Relaxed structures from a DFT study of randomly placed Cl atoms on N sites in ZrN (Fm-3m); 5.8 per 100 lattice sites, or 12% of the N sites

They can include metastable forms, forms that only their symmetry keeps from distorting, and reference structures, such as a clean host or a free molecule. Many lattices were held, and may come from another functional. Learned potentials proposed many of the starting structures, and made any amorphous part.

A periodic cell (12 Cl, 92 N and 104 Zr atoms), relaxed in PBEsol with the lattice free:
208
Lattice="6.9543 -9.2759 6.9439 -11.5782 -6.9534 -0.0074 4.6324 -6.9676 -11.5837" pbc="T T T"
N -4.61 -16.228 -9.26
N -2.338 -13.905 -9.271
N 0.001 -11.666 -9.271
N -4.586 -11.59 -9.265
Zr -2.309 -11.588 -9.302
N -2.33 -9.259 -9.27
N 4.721 -6.987 -9.257
Zr -4.632 -13.895 -9.23
Zr 2.311 -11.611 -9.233
Zr -0.027 -9.497 -9.246
N 2.297 -9.258 -9.184
Zr 4.658 -9.297 -9.248
Zr 2.573 -6.917 -9.21
Zr -0.035 -13.893 -9.049
Zr -2.29 -18.433 -6.957
Zr -4.798 -16.288 -6.95
Zr 0.189 -16.283 -6.955
Cl -2.304 -16.031 -6.957
N -4.629 -13.909 -6.958
Zr 6.754 -13.909 -6.969
Zr -4.429 -11.561 -6.989
N -2.247 -11.462 -6.973
N -4.633 -9.273 -6.967
Zr -2.309 -9.269 -6.98
N 0 -9.262 -6.956
Zr 2.301 -9.281 -6.959
N 2.311 -6.967 -6.985
Zr 2.073 -4.656 -6.952
N 0.043 -18.589 -6.948
N 2.36 -16.241 -6.943
N 0.005 -13.906 -6.893
Zr 2.322 -13.908 -6.923
N 4.571 -13.89 -6.876
Zr -2.325 -13.615 -6.948
Cl -6.957 -11.599 -6.871
Zr 0.001 -11.568 -6.94
N 2.3 -11.596 -6.935
Zr 4.605 -11.573 -6.889
N 6.913 -11.61 -6.933
N 4.579 -9.346 -6.92
Zr 4.652 -7.171 -6.925
Zr 4.585 -16.225 -6.759
Zr -0.008 -6.96 -6.776
Zr 6.975 -16.263 -4.888
Cl -0.111 -20.84 -4.827
N -4.655 -6.978 -4.756
Zr -2.349 -6.94 -4.753
Zr 2.359 -6.949 -4.82
N 6.959 -18.488 -4.654
N -4.643 -16.218 -4.651
Zr -0.018 -13.95 -4.66
Zr -4.611 -13.911 -4.699
N -2.321 -13.925 -4.65
N -4.641 -11.613 -4.676
Zr -2.33 -11.611 -4.654
N 0.001 -11.608 -4.696
Zr 6.942 -11.569 -4.651
N -6.939 -9.304 -4.658
Zr -4.657 -9.327 -4.665
N -2.34 -9.284 -4.68
Zr -0.003 -9.302 -4.657
N -0.006 -6.971 -4.686
Zr 2.455 -20.855 -4.599
N -2.334 -18.577 -4.585
N 2.3 -18.544 -4.641
Zr 4.624 -18.544 -4.614
Zr -0.021 -18.324 -4.627
N -0.027 -16.166 -4.648
Zr 2.297 -16.23 -4.627
N 4.622 -16.239 -4.577
N 9.262 -16.196 -4.569
N 2.306 -13.916 -4.626
Zr 4.622 -13.924 -4.588
N 6.838 -13.923 -4.61
Zr 2.324 -11.608 -4.645
N 4.622 -11.596 -4.614
N 2.32 -9.287 -4.65
Zr 4.634 -9.273 -4.589
N 4.66 -6.972 -4.63
Zr -0.019 -4.613 -4.607
N 2.325 -4.642 -4.633
Zr -2.352 -16.266 -4.447
Zr -6.939 -11.626 -4.373
Zr 8.976 -13.921 -4.326
Zr -4.92 -6.938 -2.628
Zr -0.169 -6.942 -2.568
Zr 0.007 -11.634 -2.535
N 0.006 -9.297 -2.501
Zr 0.046 -20.864 -2.374
Cl 6.95 -16.228 -2.355
Zr -4.632 -11.634 -2.366
Zr -2.328 -9.598 -2.398
N -4.658 -9.298 -2.356
Zr 4.876 -6.982 -2.352
Zr -2.26 -4.816 -2.351
Zr 0.192 -2.258 -2.375
Zr -2.28 -18.552 -2.3
Zr 2.3 -18.576 -2.326
N 0.008 -18.523 -2.334
Zr -4.614 -16.276 -2.344
N -2.295 -16.241 -2.272
Zr 0.025 -16.238 -2.346
N 2.251 -16.226 -2.322
Zr 4.39 -16.232 -2.347
N -4.556 -13.959 -2.348
Zr -2.302 -13.909 -2.335
N -0.008 -13.941 -2.349
Zr 2.292 -13.882 -2.315
N 4.598 -13.92 -2.314
Zr 6.881 -13.663 -2.292
N -2.298 -11.728 -2.326
N 2.302 -11.675 -2.312
Zr 4.611 -11.586 -2.338
N 6.946 -11.527 -2.311
Zr 2.337 -9.53 -2.343
Zr -6.952 -9.284 -2.313
N 4.645 -9.274 -2.326
N -9.211 -9.203 -2.329
N -7.052 -6.977 -2.326
N 0.03 -4.586 -2.331
Zr 2.298 -4.418 -2.3
N 9.21 -13.901 -2.202
N -6.962 -11.622 -2.24
Cl -2.555 -7.185 -2.164
Cl 2.314 -6.973 -2.228
Zr -0.109 -9.207 -0.371
N 4.727 -11.605 -0.073
Zr -4.617 -9.517 -0.052
N -6.939 -9.268 -0.062
Zr 4.693 -9.279 -0.059
Cl -4.609 -6.965 -0.067
Cl 0.26 -6.849 -0.079
N -2.307 -18.57 -0.014
Zr 0.009 -18.353 -0.042
Zr -2.306 -16.254 -0.032
N -4.583 -16.237 -0.024
N 0.009 -16.248 -0.028
Zr 2.319 -16.238 -0.003
N 4.631 -16.236 -0.05
Zr 0 -14.136 -0.045
Zr -4.578 -13.944 -0.005
N -2.288 -13.946 -0.034
N 2.321 -13.907 -0.01
Zr 4.649 -13.947 -0.031
N 6.884 -13.906 0.009
N -4.669 -11.69 -0.024
Zr -6.937 -11.602 -0.034
Zr -2.502 -11.63 0.003
Cl 0.036 -11.62 0.047
Zr 2.564 -11.579 0.01
Zr 6.959 -11.566 0.012
Zr -9.252 -9.262 0.022
N -2.349 -9.322 -0.02
N 2.347 -9.279 0.002
N 4.789 -6.971 -0.045
N -9.325 -6.936 -0.005
Zr -7.159 -6.94 0.015
N -6.91 -4.633 0.002
N -2.325 -4.598 0.037
N 2.331 -4.645 0.039
Zr -4.599 -4.404 -0.028
Zr -0.053 -4.406 -0.04
N -0.019 -2.294 -0.01
Zr 0.008 -0.176 -0.01
Zr -2.132 -6.964 0.302
Zr 2.646 -7.007 0.318
Zr -2.342 -2.245 0.265
Zr 4.677 -11.605 2.128
Zr -6.929 -9.305 2.115
N -4.567 -13.929 2.178
Zr -2.262 -13.924 2.246
Cl 0.047 -9.309 2.222
Zr 4.704 -6.955 2.199
Zr -2.261 -18.581 2.269
Zr -4.604 -16.265 2.286
N -2.303 -16.253 2.262
Zr -0.021 -16.234 2.289
N 0.025 -14.008 2.293
Zr 2.349 -13.895 2.289
N 4.638 -13.902 2.26
N -6.932 -11.589 2.278
Zr -4.638 -11.58 2.327
N -2.286 -11.605 2.293
N 2.328 -11.603 2.298
N 6.998 -11.606 2.302
Zr -2.539 -9.314 2.302
Zr 2.624 -9.32 2.346
N 4.776 -9.293 2.262
N -4.698 -9.246 2.278
N 0.012 -4.551 2.344
Zr 2.348 -4.615 2.349
N 2.33 -6.97 2.427
N -2.322 -6.979 2.462
Zr -0.025 -6.714 2.478
Zr -0.002 -11.867 2.557
Zr -4.362 -13.924 4.297
N 2.302 -9.28 4.547
N -4.553 -16.187 4.588
Zr -2.298 -16.24 4.588
N -2.239 -13.922 4.612
N 2.305 -13.931 4.617
Zr -2.308 -11.596 4.625
Zr 2.092 -11.587 4.585
Zr 4.714 -9.294 4.615
Zr -0.012 -13.94 4.652
Cl 4.608 -11.701 4.671
N -0.079 -11.6 4.73
Cl 4.7 -6.9 4.752

A periodic cell (12 Cl, 92 N and 104 Zr atoms), relaxed in PBEsol with the lattice free:
208
Lattice="-11.5908 -0.0291 -6.9328 -4.6204 9.2468 9.2559 4.6814 9.3014 -9.2799" pbc="T T T"
Zr -6.895 9.25 -16.163
N -6.871 9.294 -13.883
Zr -4.561 9.289 -13.888
Zr -4.564 7.007 -11.594
N -6.774 7.088 -11.578
Zr -8.944 7.16 -11.584
N -9.196 9.333 -11.592
Zr -6.853 9.311 -11.587
N -4.558 9.306 -11.587
Zr -2.267 9.274 -11.604
N 0.037 9.287 -11.591
Zr -9.152 11.592 -11.579
N -6.863 11.604 -11.589
Zr -4.588 11.604 -11.577
Zr -2.292 11.586 -9.515
Zr -2.272 6.969 -9.273
N -4.585 7.051 -9.279
Zr -9.024 9.24 -9.259
N -6.845 9.293 -9.262
Zr -4.58 9.294 -9.274
N -2.28 9.282 -9.294
N 2.361 9.311 -9.279
Zr 0.025 9.354 -9.289
N -9.092 11.586 -9.272
Zr -6.888 11.604 -9.292
N -4.585 11.592 -9.278
Zr -9.161 13.916 -9.261
N -6.871 13.905 -9.275
N -6.851 4.622 -9.249
N -9.224 6.948 -9.244
Zr -6.915 6.965 -9.235
Zr -9.032 4.67 -8.981
Zr 0.036 7.162 -7.132
N 0.053 9.396 -7.093
N -4.704 4.618 -6.958
Zr -2.527 4.629 -6.987
N -2.343 6.922 -6.969
Zr -4.666 6.952 -6.975
N 2.391 7.01 -6.95
Zr -2.314 9.097 -6.951
Zr -6.934 9.233 -6.958
N -4.624 9.247 -6.971
N -9.245 9.253 -6.953
Zr 2.4 9.295 -6.982
Zr -9.195 11.562 -6.961
N -6.958 11.554 -6.995
Zr -4.798 11.557 -6.973
N 2.46 11.625 -6.976
Cl -2.249 11.672 -7.032
Zr 0.303 11.681 -6.997
Zr -11.474 13.89 -6.97
N -9.182 13.906 -6.97
Zr -6.889 13.906 -6.986
N -4.566 13.9 -6.958
N -11.495 16.204 -6.952
Zr -9.193 16.206 -6.952
N -6.903 16.199 -6.957
Zr -9.296 2.271 -6.888
Zr -6.944 4.632 -6.922
N -6.949 6.946 -6.928
Zr -9.244 6.958 -6.902
N -11.592 2.264 -6.82
N -6.985 2.284 -6.834
Zr -11.613 4.606 -6.754
N -9.265 4.615 -6.825
N -11.578 6.924 -6.789
Zr -11.557 9.247 -6.737
Zr 0.052 9.601 -4.961
Zr -11.54 11.549 -4.77
N -9.222 11.563 -4.761
Zr -0.559 4.843 -4.664
N -6.949 9.209 -4.656
Zr -4.663 9.23 -4.669
N -4.64 11.433 -4.668
Zr -6.924 11.52 -4.702
N 0.091 11.729 -4.671
Zr -4.845 13.587 -4.672
N -11.409 13.895 -4.654
Zr -9.198 13.906 -4.668
N -6.969 13.889 -4.668
Cl -2.288 13.888 -4.68
Zr 0.308 13.917 -4.67
Cl -4.471 16.101 -4.667
Zr -11.487 16.234 -4.653
N -9.224 16.232 -4.654
Zr -7.046 16.247 -4.661
Zr -11.586 2.292 -4.604
N -9.296 2.293 -4.59
Zr -7.006 2.28 -4.606
N -4.739 2.335 -4.577
N -11.57 4.603 -4.555
Zr -9.271 4.607 -4.62
N -7.008 4.612 -4.608
Zr -4.737 4.616 -4.639
N -2.637 4.624 -4.629
Cl 2.121 4.651 -4.606
Zr -11.557 6.902 -4.609
N -9.26 6.919 -4.6
Zr -6.984 6.922 -4.648
N -4.755 6.91 -4.639
Zr -2.57 6.934 -4.649
N -2.314 9.117 -4.634
N -11.55 9.198 -4.564
Zr -9.246 9.228 -4.638
Zr -2.336 11.274 -4.646
Cl 0.082 7.179 -4.529
Zr -8.979 11.553 -2.632
N -6.972 2.302 -2.384
Cl 0.054 4.468 -2.359
Cl -0.039 9.356 -2.39
Zr -4.768 11.541 -2.36
Zr 0.354 11.873 -2.369
N -4.562 13.894 -2.432
N 0.089 14.019 -2.355
Zr -4.658 2.284 -2.311
N -2.322 2.3 -2.312
N -13.799 4.618 -2.313
Zr -11.563 4.599 -2.286
N -9.278 4.606 -2.322
Zr -6.989 4.621 -2.302
N -4.721 4.606 -2.314
Zr -2.523 4.636 -2.277
Zr -13.868 6.911 -2.292
N -11.571 6.873 -2.3
Zr -9.256 6.916 -2.311
N -6.978 6.918 -2.346
Zr -4.699 6.905 -2.297
N -2.392 6.861 -2.29
Zr -2.569 8.995 -2.33
N -13.865 9.083 -2.28
Zr -11.53 9.064 -2.301
N -9.227 9.239 -2.329
Zr -6.951 9.203 -2.322
N -4.727 9.203 -2.328
Zr -13.805 11.221 -2.319
N -6.886 11.545 -2.335
N -9.159 13.918 -2.338
Zr -6.896 13.926 -2.326
Zr -11.354 14.14 -2.322
N -6.886 16.226 -2.34
Zr 0.1 16.242 -2.323
N -2.247 16.311 -2.331
Cl -11.405 11.62 -2.201
Cl -2.159 11.573 -2.243
Zr -2.253 14.154 -2.126
Zr -4.588 16.248 -2.135
Zr 0.016 2.016 -2.03
Zr 0.023 6.87 -2.007
Zr -4.624 13.88 -0.221
N -6.939 4.626 -0.092
N -9.265 6.85 -0.083
Cl -9.302 11.58 -0.087
N -4.527 11.555 -0.074
N 0.067 11.599 -0.071
N -4.637 2.324 -0.018
Zr -2.305 2.32 -0.01
Zr -9.255 4.584 -0.005
Zr -4.635 4.601 0.008
N -2.338 4.62 0.025
N -13.865 6.899 0.028
Zr -11.575 6.907 0.024
N -4.634 6.92 -0.006
Zr -2.317 6.922 0.021
Zr -6.943 6.952 -0.04
Zr -9.282 9.037 -0.017
N -11.58 9.214 0.028
Zr -4.62 9.231 -0.01
N -2.293 9.222 -0.005
N -6.957 9.262 -0.022
Zr -6.732 11.574 0.027
N -6.937 13.896 -0.038
N -2.23 13.921 0
Zr -9.241 14.131 -0.014
N -4.56 16.259 -0.005
Zr -2.218 16.27 0.001
Zr -13.861 9.188 0.064
N -13.999 11.526 0.054
Zr -2.285 11.532 0.243
Zr -11.841 11.505 0.272
Zr -6.954 4.892 2.052
Zr -9.289 6.933 2.089
Zr -4.633 11.31 2.136
Zr -1.963 13.973 2.114
Zr -2.288 4.65 2.301
N -4.627 4.654 2.301
Zr -4.599 6.939 2.297
N -2.282 6.932 2.329
N -6.946 7.028 2.298
Zr -11.563 9.196 2.336
N -9.272 9.232 2.299
Zr -6.98 9.246 2.296
N -4.602 9.16 2.294
Zr -2.271 9.212 2.314
N -6.946 11.554 2.31
Cl -4.507 13.857 2.282
N -13.889 9.195 2.367
N -2.297 11.592 2.398
Zr -9.272 11.528 2.482
N -4.489 6.906 4.623
Zr -6.654 7.162 4.63
Zr -4.601 9.127 4.625
N -11.595 9.236 4.636
N -6.964 9.303 4.625
Zr -9.316 9.375 4.63
Zr -7.163 11.548 4.624
Cl -4.638 11.698 4.674
Zr -6.955 9.232 6.945
N -4.599 9.138 6.978

A periodic cell (12 Cl, 92 N and 104 Zr atoms), relaxed in PBEsol with the lattice free:
208
Lattice="0.0024 -9.2695 9.2604 -4.5972 9.2688 9.2584 -13.9291 -2.3496 -2.3508" pbc="T T T"
Zr -11.701 -2.354 -0.073
N -11.729 -0.146 -0.062
Zr -13.944 -4.497 -0.02
N -13.96 -2.331 -0.015
N -9.36 -2.35 -0.04
Zr -6.913 -2.317 0.016
Zr -9.518 -0.272 0.021
N -2.264 0.006 0.016
Zr -13.994 -0.097 0.213
Zr -4.447 -0.051 0.278
N -13.937 -4.693 2.267
Zr -11.623 -4.675 2.283
N -9.297 -4.662 2.271
Zr -13.951 -2.388 2.31
N -11.627 -2.412 2.278
Zr -9.282 -2.357 2.305
N -6.973 -2.337 2.286
Zr -4.645 -2.332 2.331
N -2.325 -2.332 2.334
Zr -11.599 -0.248 2.307
N -13.916 -0.044 2.347
N -9.303 0.013 2.301
Zr -2.313 -0.014 2.33
Zr -14.13 2.29 2.289
Zr -4.627 2.324 2.348
N -2.343 2.292 2.324
Zr -13.926 -6.993 2.447
N -4.623 -0.006 2.43
Zr -6.971 -4.664 2.506
Zr -6.965 -0.021 2.485
Zr -9.022 2.349 2.56
Zr -6.956 -2.304 4.435
N -11.617 -4.676 4.518
N -13.913 -2.355 4.534
N -13.918 2.283 4.546
Zr -6.904 2.306 4.482
N -13.934 -6.974 4.614
Zr -11.645 -7.02 4.562
N -9.299 -6.971 4.553
Zr -13.949 -4.665 4.555
Zr -9.285 -4.619 4.592
Zr -4.636 -4.611 4.649
N -2.32 -4.619 4.641
Zr -11.576 -2.334 4.588
N -9.259 -2.332 4.602
Zr -2.308 -2.319 4.62
N -16.156 -0.034 4.599
Zr -13.91 -0.027 4.567
N -11.587 -0.043 4.601
Zr -9.273 -0.033 4.617
Zr -4.606 -0.011 4.644
N -2.313 -0.018 4.644
Zr -16.221 2.295 4.572
N -4.615 2.312 4.638
Zr -2.322 2.287 4.644
Zr -13.933 4.586 4.581
N -11.575 4.623 4.623
Zr -9.207 4.644 4.637
N -2.38 4.609 4.624
N -6.961 -4.636 4.666
N -4.635 -2.314 4.65
N -6.926 -0.013 4.661
Zr -11.584 2.244 4.736
N -9.247 2.304 4.703
Zr -4.628 4.639 4.656
Zr -9.302 -6.949 6.675
Zr -11.598 -4.667 6.672
Zr -13.89 -2.354 6.687
Zr -13.937 2.253 6.737
Zr -11.624 4.64 6.715
Zr -11.409 -9.342 6.847
N -11.636 -7.013 6.772
Zr -13.971 -6.763 6.848
Cl -13.944 -9.329 6.895
N -9.322 -9.296 6.901
N -6.971 -7.063 6.924
N -2.326 -6.958 6.945
Zr -4.616 -6.713 6.925
Zr -6.996 -4.874 6.894
N -9.297 -4.655 6.937
Zr -2.298 -4.659 6.937
N -13.908 -4.598 6.899
N -4.617 -4.527 6.94
N -16.199 -2.352 6.917
N -11.641 -2.348 6.909
Zr -9.471 -2.329 6.883
Zr -4.391 -2.289 6.941
N -2.242 -2.311 6.938
Zr -16.213 -0.05 6.919
N -13.889 -0.052 6.86
Zr -11.583 -0.038 6.891
N -9.254 -0.024 6.912
Zr -6.903 0.043 6.925
N -4.566 -0.014 6.939
Zr -2.299 0.007 6.95
Zr -4.387 2.249 6.93
N -16.229 2.259 6.859
Zr -9.424 2.301 6.898
Zr -16.22 4.56 6.896
N -13.92 4.596 6.906
N -4.613 4.616 6.863
Zr -6.94 4.917 6.92
N -16.241 6.889 6.882
Cl -6.929 -2.393 6.973
N -11.613 2.289 6.963
Cl -6.894 2.463 6.991
N -9.283 4.568 6.96
Zr -9.277 6.737 6.955
Zr -11.941 -7.28 8.893
Zr -4.599 4.629 8.998
Cl -6.998 -9.127 9.184
N -14.072 -7.152 9.182
Zr -2.533 -6.947 9.24
Zr -14.169 -4.948 9.236
N -2.338 -4.631 9.241
Cl -13.815 -2.457 9.237
Zr -16.399 -2.381 9.228
N -9.095 -2.221 9.233
Zr -11.29 -2.142 9.229
N -16.225 -0.084 9.21
N -11.507 -0.063 9.231
Zr -13.959 0.037 9.197
Zr -4.594 0.011 9.225
Zr -16.096 2.226 9.211
N -9.089 2.305 9.242
Cl -13.656 2.453 9.207
Cl -11.623 4.497 9.24
N -16.318 4.587 9.219
Zr -14.182 4.847 9.228
N -4.607 6.858 9.24
Cl -9.359 -6.95 9.267
N -4.631 -6.928 9.27
Zr -6.716 -6.659 9.261
Cl -11.585 -4.756 9.254
Zr -4.614 -4.568 9.252
N -6.839 -4.465 9.258
Zr -9.003 -4.38 9.277
N -4.598 -2.283 9.267
Zr -2.299 -2.289 9.264
Zr -9.132 -0.009 9.256
N -6.871 0.016 9.295
Zr -11.241 2.016 9.28
N -4.595 2.319 9.258
Zr -9.043 4.636 9.257
N -6.865 4.63 9.273
N -9.201 6.948 9.27
Zr -6.92 6.949 9.276
Zr -4.612 9.018 9.272
Zr -6.876 -2.254 9.517
Zr -6.882 2.297 9.511
Cl -11.537 -6.924 11.389
N -6.859 -6.944 11.524
Zr -16.232 -4.669 11.545
N -13.888 -4.671 11.526
N -16.207 -2.362 11.54
N -11.569 -2.246 11.547
Zr -16.19 -0.045 11.499
N -13.89 -0.046 11.531
N -9.214 0.008 11.538
N -16.226 2.272 11.533
Cl -4.635 4.596 11.53
Zr -2.335 -4.682 11.562
N -9.245 -4.617 11.588
Zr -6.925 -4.617 11.611
N -4.623 -4.621 11.596
N -2.38 -2.362 11.577
Zr -9.237 -2.315 11.589
Zr -4.587 -2.319 11.616
N -4.64 -0.09 11.578
Zr -11.586 -0.024 11.57
Zr -6.891 0.026 11.611
Zr -4.564 2.078 11.606
N -11.552 2.289 11.551
Zr -9.236 2.338 11.585
N -9.335 4.636 11.583
Zr -7.151 4.655 11.623
N -6.913 -2.293 11.669
Zr -13.927 2.279 11.687
N -6.899 2.344 11.66
Zr -11.557 -4.384 11.801
Zr -13.909 -2.348 11.775
Zr -9.226 0.008 13.681
N -16.223 -4.671 13.847
N -16.23 -0.06 13.816
Zr -13.922 -0.037 13.809
N -11.578 -0.004 13.78
N -4.594 2.3 13.816
N -6.914 -4.617 13.901
Zr -16.261 -2.355 13.857
N -13.924 -2.357 13.909
Zr -11.538 -2.304 13.888
N -9.244 -2.289 13.905
Zr -6.946 -2.274 13.898
N -4.621 -2.318 13.898
N -6.924 0.015 13.908
Zr -4.599 -0.016 13.901
Zr -11.512 2.3 13.856
N -9.242 2.316 13.892
Zr -6.948 2.323 13.891
Zr -11.838 -0.029 15.914
Zr -4.609 2.332 15.965
Zr -13.899 -2.381 16.13
N -11.571 -2.321 16.18
Zr -4.588 -2.318 16.174
N -6.928 -2.196 16.21
Zr -6.708 0.007 16.216
N -4.557 0.01 16.225
Cl -9.305 0.016 16.264
